Relaxed crystal structures

Ca3LaGa8 (P6/mmm), relaxed in r2SCAN:
{"group": "P6/mmm", "cell": {"a": 8.493, "c": 4.452}, "sites": [["La", "1a", 0, 0, 0], ["Ca", "3f", 0.5, 0, 0], ["Ga", "2d", "1/3", "2/3", 0.5], ["Ga", "6m", 0.1677, 0.3354, 0.5]]}

Li2CaGa (Fm-3m), relaxed in PBEsol:
{"group": "Fm-3m", "cell": {"a": 6.756}, "sites": [["Ga", "4a", 0, 0, 0], ["Ca", "4b", 0.5, 0.5, 0.5], ["Li", "8c", 0.25, 0.25, 0.25]]}

CaPd2Ga (Fm-3m), relaxed in PBEsol:
{"group": "Fm-3m", "cell": {"a": 6.471}, "sites": [["Ga", "4a", 0, 0, 0], ["Ca", "4b", 0.5, 0.5, 0.5], ["Pd", "8c", 0.25, 0.25, 0.25]]}

Ca3Ag7Ga2 (R-3m), relaxed in r2SCAN:
{"group": "R-3m", "cell": {"a": 5.692, "c": 26.783}, "sites": [["Ca", "3a", 0, 0, 0], ["Ca", "6c", 0, 0, 0.1421], ["Ag", "3b", 0, 0, 0.5], ["Ga", "6c", 0, 0, 0.333], ["Ag", "18h", 0.5011, 0.4989, 0.0807]]}

Ca3Ag7Ga2 (C2/m), no spin, relaxed in r2SCAN:
{"group": "C2/m", "cell": {"a": 9.408, "b": 5.733, "c": 9.686, "beta": 108.53}, "sites": [["Ca", "2a", 0, 0, 0], ["Ca", "4i", 0.1432, 0, 0.4251], ["Ag", "2d", 0.5, 0, 0.5], ["Ag", "4i", 0.3461, 0, 1.0013], ["Ga", "4i", 0.5836, 0, 0.2557], ["Ag", "8j", 0.3293, 0.2533, 0.248]]}

CaZnGa (P63/mmc), relaxed in PBEsol:
{"group": "P6_3/mmc", "cell": {"a": 4.432, "c": 7.229}, "sites": [["Ca", "2a", 0, 0, 0], ["Zn", "2c", "1/3", "2/3", 0.25], ["Ga", "2d", "1/3", "2/3", 0.75]]}

CaCuGa (Imm2), relaxed in r2SCAN:
{"group": "Imm2", "cell": {"a": 4.42, "b": 7.198, "c": 7.336}, "sites": [["Ca", "2a", 0, 0, 0.545], ["Ca", "2b", 0, 0.5, 0.4386], ["Ga", "4d", 0, 0.1856, 0.1557], ["Cu", "4d", 0, 0.3102, 0.8268]]}

Ca2Cu3Ga (Cm), relaxed in r2SCAN:
{"group": "Cm", "cell": {"a": 10.312, "b": 4.391, "c": 7.231, "beta": 136.32}, "sites": [["Ca", "2a", 0, 0, 0.455], ["Ca", "2a", 0.4996, 0, 0.0662], ["Ga", "2a", 0.1796, 0, 0.0228], ["Cu", "2a", 0.8187, 0, 0.671], ["Cu", "2a", 0.3155, 0, 0.4899], ["Cu", "2a", 0.68, 0, 0.8538]]}

CaNiGa2 (Cmcm), relaxed in PBEsol:
{"group": "Cmcm", "cell": {"a": 4.008, "b": 10.173, "c": 6.86}, "sites": [["Ca", "4c", 0, 0.4428, 0.25], ["Ni", "4c", 0, 0.7177, 0.25], ["Ga", "8f", 0, 0.1615, 0.0564]]}
